Relaxed structures from a DFT study of Al(CH2CHCH2)(C2H5) adsorbed on Al/Ni-terminated NiAl(110)

They can include metastable forms and reference structures, such as a clean host or a free molecule. Learned potentials proposed many of the starting structures, and made any amorphous part.

A slab (Al33C5H10Ni32), relaxed in rev-vdW-DF2 with the first 32 atoms held:
80
Lattice="9.9787 0 0 -3.3262 9.408 0 0 0 25" pbc="T T F"
Ni 0 0 6
Al 2.495 0 6
Ni 4.989 0 6
Al 7.484 0 6
Al -0.832 2.352 6
Ni 1.663 2.352 6
Al 4.158 2.352 6
Ni 6.652 2.352 6
Ni -1.663 4.704 6
Al 0.832 4.704 6
Ni 3.326 4.704 6
Al 5.821 4.704 6
Al -2.495 7.056 6
Ni 0 7.056 6
Al 2.495 7.056 6
Ni 4.989 7.056 6
Al 0.832 1.176 8.037
Ni 3.326 1.176 8.037
Al 5.821 1.176 8.037
Ni 8.316 1.176 8.037
Ni 0 3.528 8.037
Al 2.495 3.528 8.037
Ni 4.989 3.528 8.037
Al 7.484 3.528 8.037
Al -0.832 5.88 8.037
Ni 1.663 5.88 8.037
Al 4.158 5.88 8.037
Ni 6.653 5.88 8.037
Ni -1.663 8.232 8.037
Al 0.832 8.232 8.037
Ni 3.326 8.232 8.037
Al 5.821 8.232 8.037
Ni 0.01 0.009 10.018
Al 2.503 0.014 10.041
Al 7.488 0.001 10.034
Ni 6.653 2.344 10.029
Ni 1.649 2.358 10.042
Al 4.144 2.353 10.047
Ni 3.325 4.7 10.03
Ni 0.001 7.07 10.03
Ni 1.677 9.401 10.035
Al 9.143 2.349 10.07
Al 0.825 4.706 10.063
Al 5.833 4.726 10.108
Ni 8.301 4.701 10.063
Al 7.477 7.027 10.101
Al 2.489 7.053 10.057
Ni 4.986 7.052 10.067
Ni 8.279 1.116 12.037
Ni 3.303 1.183 11.985
Ni -0.023 3.537 11.995
Ni 4.946 3.51 11.973
Ni 1.655 5.889 11.993
Al 5.877 8.241 12.049
Ni -1.608 8.284 11.957
Ni 3.354 8.264 12.013
Al 5.772 1.198 12.12
Al 7.469 3.483 12.121
Al -0.806 5.897 12.109
Al 4.104 5.882 12.123
Al 0.808 1.189 12.18
Al 2.467 3.533 12.175
Ni 6.598 5.883 12.234
Al 0.856 8.244 12.181
Al 4.224 9.245 14.074
C 6.525 5.742 14.427
H 7.469 5.199 14.515
H -2.445 7.608 14.57
H 5.644 5.172 14.737
C 6.558 7.116 14.672
H 5.65 1.254 15.115
C 5.471 7.943 15.147
H 7.718 2.732 15.336
C 6.601 0.851 15.506
H 4.668 7.355 15.624
H 5.848 8.715 15.839
C 7.443 1.989 16.104
H 6.32 0.128 16.295
H 8.388 1.622 16.538
H 6.908 2.526 16.905

A slab (Al33C5H10Ni32), relaxed in rev-vdW-DF2 with the first 32 atoms held:
80
Lattice="9.9787 0 0 -3.3262 9.408 0 0 0 25" pbc="T T F"
Ni 0 0 6
Al 2.495 0 6
Ni 4.989 0 6
Al 7.484 0 6
Al -0.832 2.352 6
Ni 1.663 2.352 6
Al 4.158 2.352 6
Ni 6.652 2.352 6
Ni -1.663 4.704 6
Al 0.832 4.704 6
Ni 3.326 4.704 6
Al 5.821 4.704 6
Al -2.495 7.056 6
Ni 0 7.056 6
Al 2.495 7.056 6
Ni 4.989 7.056 6
Al 0.832 1.176 8.037
Ni 3.326 1.176 8.037
Al 5.821 1.176 8.037
Ni 8.316 1.176 8.037
Ni 0 3.528 8.037
Al 2.495 3.528 8.037
Ni 4.989 3.528 8.037
Al 7.484 3.528 8.037
Al -0.832 5.88 8.037
Ni 1.663 5.88 8.037
Al 4.158 5.88 8.037
Ni 6.653 5.88 8.037
Ni -1.663 8.232 8.037
Al 0.832 8.232 8.037
Ni 3.326 8.232 8.037
Al 5.821 8.232 8.037
Al 2.48 0.006 10.041
Ni 6.66 2.347 10.025
Ni -1.659 4.707 10.038
Al 5.83 4.702 10.044
Ni 0.007 7.049 10.026
Al 2.501 7.056 10.037
Ni 4.988 7.058 10.022
Ni 1.678 9.398 10.028
Ni 6.641 9.402 10.033
Al -0.829 2.35 10.066
Ni 1.677 2.376 10.07
Al 4.163 2.354 10.053
Al 0.828 4.703 10.071
Ni 3.303 4.695 10.081
Al -2.493 7.055 10.052
Al 4.155 9.403 10.077
Ni 3.311 1.195 11.948
Ni 8.307 1.175 11.994
Ni 0 3.535 11.991
Ni 4.999 3.532 11.956
Ni 1.661 5.941 12.003
Ni 6.676 5.881 11.975
Ni -1.693 8.236 11.972
Ni 3.291 8.173 12.041
Al 0.811 1.172 12.138
Al 5.816 1.173 12.148
Al 4.207 5.874 12.098
Al 0.768 8.276 12.083
Al 7.487 3.525 12.16
Al -0.817 5.89 12.18
Al 5.798 8.226 12.173
Al 2.484 3.563 12.39
Al 2.355 6.977 14.093
H 2.92 2.228 14.6
C 2.537 3.246 14.713
H 4.484 4.067 14.816
H 1.318 9.26 14.882
H 1.482 3.337 14.99
C 3.423 4.262 15.021
H -0.66 7.706 15.07
C 1.442 8.265 15.343
C 3.073 5.575 15.474
H 3.902 6.123 15.945
C 0.093 7.761 15.874
H 2.172 5.594 16.108
H 2.155 8.406 16.178
H 0.166 6.753 16.317
H -0.316 8.424 16.655

A slab (Al33C5H10Ni32), relaxed in rev-vdW-DF2 with the first 32 atoms held:
80
Lattice="9.9787 0 0 -3.3262 9.408 0 0 0 25" pbc="T T F"
Ni 0 0 6
Al 2.495 0 6
Ni 4.989 0 6
Al 7.484 0 6
Al -0.832 2.352 6
Ni 1.663 2.352 6
Al 4.158 2.352 6
Ni 6.652 2.352 6
Ni -1.663 4.704 6
Al 0.832 4.704 6
Ni 3.326 4.704 6
Al 5.821 4.704 6
Al -2.495 7.056 6
Ni 0 7.056 6
Al 2.495 7.056 6
Ni 4.989 7.056 6
Al 0.832 1.176 8.037
Ni 3.326 1.176 8.037
Al 5.821 1.176 8.037
Ni 8.316 1.176 8.037
Ni 0 3.528 8.037
Al 2.495 3.528 8.037
Ni 4.989 3.528 8.037
Al 7.484 3.528 8.037
Al -0.832 5.88 8.037
Ni 1.663 5.88 8.037
Al 4.158 5.88 8.037
Ni 6.653 5.88 8.037
Ni -1.663 8.232 8.037
Al 0.832 8.232 8.037
Ni 3.326 8.232 8.037
Al 5.821 8.232 8.037
Al 7.482 0.005 10.034
Ni 9.968 0.01 10.036
Ni 1.655 2.332 10.027
Ni -1.656 4.714 10.025
Ni 0.013 7.048 10.035
Al -2.476 7.062 10.036
Al 2.497 7.051 10.048
Ni 4.999 7.071 10.021
Al -0.84 9.386 10.023
Ni 4.992 0.003 10.053
Ni 6.62 2.337 10.129
Al 4.158 2.371 10.106
Al 9.143 2.357 10.05
Al 0.841 4.698 10.056
Ni 3.354 4.695 10.08
Al 5.817 4.686 10.098
Ni 3.246 1.093 11.931
Ni 8.325 1.129 11.995
Ni 0.015 3.522 11.99
Ni 1.677 5.87 11.975
Ni 6.716 5.923 11.951
Ni -1.635 8.224 11.98
Ni 3.361 8.26 11.994
Al 2.472 3.507 12.111
Al 7.537 3.527 12.095
Al 4.172 5.939 12.102
Al 5.874 8.209 12.128
Al 0.811 1.162 12.192
Al 5.737 1.184 12.19
Ni 4.986 3.565 12.23
Al -0.803 5.873 12.179
Al 0.853 8.206 12.164
Al 7.324 0.148 13.967
C 5.636 3.03 14.207
C 4.457 3.813 14.234
H 6.571 3.563 14.429
C 5.678 1.563 14.483
H 4.541 4.859 14.543
H 4.666 1.139 14.59
H 3.527 3.33 14.553
H 6.186 1.413 15.459
H 5.443 8.178 15.542
H 3.142 7.07 15.641
C 4.527 8.773 15.705
C 3.423 7.893 16.318
H 8.139 0.171 16.406
H 2.503 8.466 16.516
H 3.736 7.445 17.275

A slab (Al33C5H10Ni32), relaxed in rev-vdW-DF2 with the first 32 atoms held:
80
Lattice="9.9787 0 0 -3.3262 9.408 0 0 0 25" pbc="T T F"
Ni 0 0 6
Al 2.495 0 6
Ni 4.989 0 6
Al 7.484 0 6
Al -0.832 2.352 6
Ni 1.663 2.352 6
Al 4.158 2.352 6
Ni 6.652 2.352 6
Ni -1.663 4.704 6
Al 0.832 4.704 6
Ni 3.326 4.704 6
Al 5.821 4.704 6
Al -2.495 7.056 6
Ni 0 7.056 6
Al 2.495 7.056 6
Ni 4.989 7.056 6
Al 0.832 1.176 8.037
Ni 3.326 1.176 8.037
Al 5.821 1.176 8.037
Ni 8.316 1.176 8.037
Ni 0 3.528 8.037
Al 2.495 3.528 8.037
Ni 4.989 3.528 8.037
Al 7.484 3.528 8.037
Al -0.832 5.88 8.037
Ni 1.663 5.88 8.037
Al 4.158 5.88 8.037
Ni 6.653 5.88 8.037
Ni -1.663 8.232 8.037
Al 0.832 8.232 8.037
Ni 3.326 8.232 8.037
Al 5.821 8.232 8.037
Ni 0.012 0.006 10.032
Ni 4.976 0.012 10.027
Ni 1.666 2.35 10.022
Al 4.152 2.354 10.037
Ni 6.646 2.359 10.028
Al 0.822 4.705 10.044
Ni 8.311 4.7 10.039
Ni -0.008 7.06 10.025
Al 4.173 9.402 10.04
Al 2.498 0.005 10.077
Al -0.832 2.353 10.051
Ni 3.35 4.713 10.081
Al 5.825 4.704 10.071
Ni 4.975 7.032 10.07
Al 2.49 7.054 10.052
Al 7.481 7.057 10.066
Ni 3.342 8.214 11.947
Ni 3.365 1.236 12.037
Ni 8.348 1.172 11.97
Ni -0.023 3.527 11.976
Ni 4.993 3.469 12.007
Ni 1.653 5.875 11.955
Ni 6.652 5.871 11.991
Ni -1.654 8.232 11.994
Al 5.885 1.132 12.088
Al 2.446 3.534 12.099
Al 0.838 8.235 12.145
Al 5.843 8.236 12.137
Al 0.856 1.181 12.172
Al 7.471 3.515 12.184
Al -0.834 5.883 12.16
Al 4.167 5.847 12.388
Al 4.301 2.453 14.098
H 3.699 7.199 14.587
C 4.1 6.189 14.713
H 5.854 0.459 14.802
H 2.167 5.333 14.824
C 3.233 5.16 15.027
H 5.156 6.12 14.991
H 0.18 8.968 15.208
C 5.095 1.07 15.324
C 3.609 3.857 15.488
C 4.047 0.149 15.968
H 2.798 3.305 15.986
H 5.647 1.629 16.103
H 4.525 3.856 16.1
H 3.286 0.717 16.529
H 1.177 8.844 16.674

A slab (Al33C5H10Ni32), relaxed in rev-vdW-DF2 with the first 32 atoms held:
80
Lattice="9.9787 0 0 -3.3262 9.408 0 0 0 25" pbc="T T F"
Ni 0 0 6
Al 2.495 0 6
Ni 4.989 0 6
Al 7.484 0 6
Al -0.832 2.352 6
Ni 1.663 2.352 6
Al 4.158 2.352 6
Ni 6.652 2.352 6
Ni -1.663 4.704 6
Al 0.832 4.704 6
Ni 3.326 4.704 6
Al 5.821 4.704 6
Al -2.495 7.056 6
Ni 0 7.056 6
Al 2.495 7.056 6
Ni 4.989 7.056 6
Al 0.832 1.176 8.037
Ni 3.326 1.176 8.037
Al 5.821 1.176 8.037
Ni 8.316 1.176 8.037
Ni 0 3.528 8.037
Al 2.495 3.528 8.037
Ni 4.989 3.528 8.037
Al 7.484 3.528 8.037
Al -0.832 5.88 8.037
Ni 1.663 5.88 8.037
Al 4.158 5.88 8.037
Ni 6.653 5.88 8.037
Ni -1.663 8.232 8.037
Al 0.832 8.232 8.037
Ni 3.326 8.232 8.037
Al 5.821 8.232 8.037
Ni 9.973 0.003 10.027
Al -0.833 2.357 10.034
Ni 1.651 2.358 10.025
Ni -1.658 4.699 10.03
Ni 3.32 4.707 10.031
Al 5.816 4.711 10.047
Ni 0.003 7.045 10.035
Ni 4.992 7.06 10.039
Al -0.819 9.395 10.041
Ni 5.008 0.019 10.066
Ni 6.65 2.328 10.071
Al 4.16 2.356 10.053
Al 0.83 4.7 10.075
Al -2.494 7.054 10.05
Al 2.495 7.058 10.068
Al 4.158 9.402 10.065
Ni 3.35 1.164 11.949
Ni 8.356 1.196 11.991
Ni -0.042 3.471 12.037
Ni 4.986 3.535 11.962
Ni 1.667 5.874 11.994
Ni 6.648 5.903 11.975
Ni -1.647 8.205 11.969
Ni 3.338 8.243 11.992
Al 0.891 1.133 12.089
Al 2.482 3.519 12.144
Al 7.456 3.568 12.104
Al 0.843 8.217 12.149
Al -0.826 5.857 12.172
Al 4.156 5.885 12.161
Al 5.828 8.25 12.178
Al 5.855 1.184 12.399
Al 9.126 2.227 14.071
H 4.871 2.527 14.611
C 5.39 1.575 14.745
H 4.752 0.693 14.838
H 1.309 0.884 14.781
H 1.921 3.301 15.248
H 7.085 3.66 15.222
C 0.596 1.556 15.29
C 6.657 1.56 15.289
C 7.554 2.681 15.388
H 7.055 0.583 15.595
H 0.084 0.923 16.042
C 1.363 2.694 15.98
H 8.167 2.671 16.302
H 0.691 3.385 16.516
H 2.093 2.317 16.716
